Relaxed structures from a DFT study of these cases:
- interstitial Br in W (Im-3m)
- a neutral W vacancy in W (Im-3m)
- Br trapped at a vacancy in W (Im-3m)

They can include metastable forms, forms that only their symmetry keeps from distorting, and reference structures, such as a clean host or a free molecule. Many lattices were held, and may come from another functional. Learned potentials proposed many of the starting structures, and made any amorphous part.

A supercell (1 Br and 108 W atoms), relaxed in r2SCAN:
109
Lattice="-9.5187 0 -9.5187 9.5187 -9.5187 0 -9.5187 -9.5187 0" pbc="T T T"
W -9.519 -3.198 -9.512
W -9.52 -0.147 -9.515
Br -9.517 -16.908 -8.46
W -11.12 -14.277 -7.936
W -7.917 -14.277 -7.936
W -4.747 -14.285 -7.937
W -14.247 -11.129 -7.926
W -11.099 -11.11 -7.931
W -7.939 -11.11 -7.93
W -4.791 -11.129 -7.926
W -1.61 -11.134 -7.911
W -14.195 -7.94 -7.931
W -11.093 -7.939 -7.932
W -7.944 -7.939 -7.932
W -4.842 -7.94 -7.931
W -11.103 -4.767 -7.935
W -7.935 -4.767 -7.935
W -4.772 -4.767 -7.937
W -7.909 -1.615 -7.911
W -7.494 -17.604 -7.787
W -2.023 -8.086 -7.788
W -9.519 -12.706 -6.352
W -3.19 -12.71 -6.35
W -9.519 -6.348 -6.356
W -9.519 -3.184 -6.353
W -6.329 -3.191 -6.35
W -6.291 -15.848 -6.302
W -12.67 -12.709 -6.349
W -6.368 -12.709 -6.349
W -3.275 -9.605 -6.266
W 0 -9.563 -6.307
W -12.666 -9.533 -6.338
W -9.519 -9.528 -6.343
W -6.372 -9.533 -6.338
W -12.677 -6.35 -6.347
W -6.361 -6.35 -6.347
W -3.228 -6.33 -6.303
W -6.243 -0.087 -6.265
W 0 -6.354 -6.193
W -4.766 -14.283 -4.759
W -1.597 -14.273 -4.782
W -11.092 -11.116 -4.755
W -7.946 -11.115 -4.755
W -1.593 -11.114 -4.757
W 1.593 -11.114 -4.757
W -11.099 -7.941 -4.762
W -7.938 -7.941 -4.762
W -7.922 -4.755 -4.782
W -4.752 -4.764 -4.76
W -4.728 -17.464 -4.742
W -7.929 -14.283 -4.741
W -4.805 -11.129 -4.742
W -1.611 -7.96 -4.736
W 1.611 -7.96 -4.736
W -4.79 -7.945 -4.743
W -1.59 -4.764 -4.741
W -4.714 -1.611 -4.742
W -3.191 -15.87 -3.197
W -6.36 -12.698 -3.172
W -3.227 -12.659 -3.212
W 0 -12.665 -3.206
W -12.67 -9.522 -3.163
W -9.519 -9.518 -3.165
W -6.368 -9.522 -3.163
W -3.191 -9.521 -3.161
W 0 -9.518 -3.168
W 3.19 -9.521 -3.16
W -6.328 -6.352 -3.198
W -3.17 -6.352 -3.165
W 0 -6.359 -3.152
W 3.169 -6.352 -3.164
W -9.519 -6.338 -3.245
W -3.159 -3.18 -3.172
W 0 -3.182 -3.169
W -6.293 -3.141 -3.212
W -1.755 -14.151 -1.719
W 1.754 -14.152 -1.719
W -1.603 -17.454 -1.595
W -4.789 -14.278 -1.593
W -7.931 -11.128 -1.587
W -4.766 -11.111 -1.588
W -1.596 -11.089 -1.598
W 1.596 -11.089 -1.597
W 4.766 -11.112 -1.588
W -7.916 -7.936 -1.595
W -4.747 -7.934 -1.586
W -1.584 -7.936 -1.585
W 1.584 -7.936 -1.585
W 4.747 -7.934 -1.586
W -4.731 -4.759 -1.593
W -1.583 -4.765 -1.586
W 1.582 -4.765 -1.586
W -1.588 -1.61 -1.587
W -0.001 -15.35 -0.531
W -3.186 -15.841 -0.031
W -3.191 -12.674 0
W 3.19 -12.674 0
W 0 -12.628 -0.015
W -6.29 -9.568 -0.023
W 6.29 -9.568 -0.023
W -3.158 -9.525 -0.002
W 0 -9.515 -0.005
W 3.157 -9.525 -0.002
W -3.163 -6.35 -0.002
W 0 -6.351 -0.001
W 3.162 -6.35 -0.002
W -6.333 -6.322 -0.031
W -3.17 -3.187 0
W 3.169 -3.187 0

A supercell (1 Br and 108 W atoms), relaxed in r2SCAN:
109
Lattice="-9.5187 0 -9.5187 9.5187 -9.5187 0 -9.5187 -9.5187 0" pbc="T T T"
W -12.695 -9.518 -9.511
W -9.522 -9.518 -9.515
Br 0.888 -9.518 -8.263
W -11.099 -14.267 -7.939
W -7.927 -14.187 -7.934
W -4.737 -14.244 -7.931
W -14.27 -11.12 -7.922
W -11.109 -11.102 -7.939
W -7.927 -11.091 -7.936
W -4.75 -11.093 -7.936
W -1.584 -11.121 -7.945
W -14.27 -7.916 -7.922
W -11.109 -7.935 -7.939
W -7.927 -7.946 -7.936
W -4.75 -7.944 -7.936
W -1.584 -7.916 -7.945
W -11.099 -4.77 -7.939
W -7.927 -4.85 -7.934
W -4.737 -4.792 -7.931
W -7.77 -17.006 -7.808
W -7.771 -2.03 -7.808
W -12.683 -12.706 -6.354
W -9.521 -12.677 -6.354
W -3.156 -12.671 -6.352
W -12.695 -9.518 -6.36
W -9.523 -9.518 -6.364
W -6.337 -9.518 -6.351
W -9.521 -6.359 -6.354
W -3.156 -6.366 -6.352
W -12.683 -6.33 -6.354
W -6.264 -15.761 -6.271
W -6.332 -12.665 -6.342
W -0.018 -12.746 -6.302
W -3.162 -9.518 -6.349
W 3.197 -9.518 -6.308
W -6.332 -6.372 -6.342
W -0.018 -6.29 -6.302
W -6.264 -3.276 -6.272
W -0.03 -9.519 -6.088
W -4.759 -17.446 -4.764
W -1.59 -14.274 -4.761
W -11.116 -11.115 -4.788
W -7.924 -11.101 -4.776
W -4.754 -11.094 -4.757
W -11.117 -7.921 -4.788
W -7.924 -7.935 -4.776
W -4.754 -7.943 -4.757
W -1.589 -4.763 -4.761
W -4.759 -1.59 -4.764
W -7.924 -14.247 -4.747
W -4.738 -14.238 -4.743
W -1.601 -11.118 -4.723
W 1.609 -11.138 -4.727
W -1.601 -7.918 -4.723
W 1.609 -7.898 -4.727
W -7.924 -4.79 -4.747
W -4.738 -4.799 -4.743
W -9.527 -9.518 -3.28
W -6.342 -15.849 -3.162
W -3.203 -15.824 -3.209
W -9.519 -12.707 -3.206
W -6.341 -12.679 -3.172
W -3.178 -12.681 -3.168
W -0.001 -12.693 -3.16
W -12.721 -9.518 -3.216
W -6.353 -9.518 -3.177
W -3.178 -9.518 -3.159
W 3.169 -9.518 -3.166
W -6.341 -6.358 -3.172
W -3.177 -6.356 -3.168
W -9.519 -6.329 -3.206
W -0.001 -6.344 -3.16
W -6.342 -3.187 -3.162
W -3.203 -3.213 -3.209
W 0.001 -9.518 -3.126
W -1.697 -17.318 -1.709
W -1.697 -1.718 -1.709
W -4.753 -14.277 -1.592
W -1.593 -14.253 -1.594
W 1.584 -14.259 -1.59
W -7.926 -11.14 -1.62
W -4.76 -11.099 -1.579
W -1.592 -11.102 -1.581
W 1.586 -11.101 -1.581
W 4.747 -11.11 -1.599
W -7.926 -7.896 -1.62
W -4.759 -7.937 -1.579
W -1.592 -7.935 -1.581
W 1.586 -7.935 -1.581
W 4.747 -7.927 -1.599
W -4.753 -4.759 -1.592
W -1.593 -4.783 -1.594
W 1.583 -4.778 -1.59
W -9.887 -9.518 -0.579
W -0.021 -15.845 -0.04
W -6.304 -12.754 -0.03
W -3.168 -12.692 -0.002
W -0.003 -12.68 -0.003
W 3.179 -12.674 -0.004
W 6.335 -12.698 0
W -6.305 -9.518 -0.001
W 3.171 -9.518 -0.003
W 6.309 -9.518 -0.02
W -0.003 -6.357 -0.003
W 3.179 -6.363 -0.004
W -6.304 -6.282 -0.031
W -3.168 -6.344 -0.002
W 6.335 -6.338 0
W -0.021 -3.192 -0.04

A supercell (1 Br and 107 W atoms), relaxed in r2SCAN:
108
Lattice="-9.5187 0 -9.5187 9.5187 -9.5187 0 -9.5187 -9.5187 0" pbc="T T T"
Br -9.522 -0.042 -9.513
W -7.922 -17.436 -7.914
W -11.108 -14.271 -7.929
W -7.929 -14.271 -7.929
W -4.76 -14.28 -7.936
W -14.274 -11.11 -7.929
W -11.107 -11.107 -7.932
W -7.931 -11.107 -7.932
W -4.763 -11.111 -7.929
W -1.596 -11.124 -7.915
W -14.273 -7.932 -7.929
W -11.106 -7.935 -7.932
W -7.931 -7.935 -7.932
W -4.764 -7.932 -7.929
W -1.596 -7.917 -7.914
W -11.109 -4.771 -7.928
W -7.929 -4.771 -7.928
W -4.759 -4.762 -7.936
W -7.924 -1.605 -7.915
W -6.352 -15.872 -6.351
W -3.167 -6.353 -6.351
W -3.179 -15.863 -6.341
W -9.519 -12.693 -6.347
W -6.34 -12.698 -6.341
W -3.169 -12.69 -6.349
W -12.692 -9.521 -6.345
W -9.519 -9.521 -6.346
W -6.346 -9.521 -6.345
W -3.171 -9.521 -6.346
W 0 -9.519 -6.303
W -9.519 -6.35 -6.347
W -6.34 -6.344 -6.341
W 0 -6.348 -6.345
W -9.519 -3.176 -6.345
W -6.351 -3.171 -6.349
W -3.179 -3.18 -6.341
W -6.348 -0.002 -6.346
W -4.76 -17.457 -4.759
W -7.937 -14.28 -4.759
W -4.759 -14.28 -4.759
W -1.583 -14.281 -4.759
W -11.108 -11.111 -4.768
W -7.929 -11.111 -4.768
W -4.76 -11.103 -4.759
W -11.108 -7.932 -4.769
W -7.929 -7.932 -4.769
W -4.76 -7.939 -4.759
W -7.936 -4.762 -4.759
W -4.76 -4.762 -4.759
W -1.583 -4.762 -4.759
W -4.76 -1.584 -4.759
W -1.59 -11.111 -4.75
W 1.59 -11.111 -4.75
W -1.59 -7.932 -4.749
W 1.589 -7.932 -4.749
W -6.34 -15.863 -3.177
W -3.167 -15.872 -3.167
W -6.351 -12.69 -3.168
W -3.179 -12.698 -3.176
W 0 -12.693 -3.171
W -9.518 -9.518 -3.213
W -6.348 -9.521 -3.172
W -3.173 -9.521 -3.173
W 0 -9.521 -3.171
W 3.173 -9.521 -3.173
W -6.352 -6.354 -3.167
W -9.519 -6.348 -3.172
W -3.179 -6.344 -3.177
W 0 -6.35 -3.171
W -6.34 -3.18 -3.177
W -3.168 -3.171 -3.168
W 0 -3.175 -3.173
W -3.171 -0.002 -3.172
W -1.597 -17.436 -1.603
W -4.759 -14.28 -1.582
W -1.59 -14.271 -1.589
W 1.589 -14.271 -1.589
W -7.924 -11.124 -1.602
W -4.755 -11.11 -1.589
W -1.588 -11.107 -1.586
W 1.588 -11.107 -1.586
W 4.755 -11.11 -1.589
W -7.922 -7.917 -1.604
W -4.754 -7.932 -1.589
W -1.588 -7.935 -1.586
W 1.588 -7.935 -1.585
W 4.754 -7.932 -1.589
W -4.76 -4.762 -1.582
W -1.59 -4.771 -1.589
W 1.59 -4.772 -1.589
W -1.595 -1.606 -1.602
W 0 -15.83 0
W -3.174 -12.694 0.001
W 0 -12.694 0.001
W 3.173 -12.694 0.001
W -6.313 -9.518 0
W -3.175 -9.521 0.001
W 0 -9.521 0.001
W 3.175 -9.521 0.001
W 6.312 -9.518 0
W 0 -6.35 0.001
W -6.348 -6.349 0
W -3.173 -6.348 0.001
W 3.173 -6.348 0.001
W 6.348 -6.349 0.001
W -3.171 -3.174 0
W 0 -3.222 0
W 3.17 -3.174 0.001
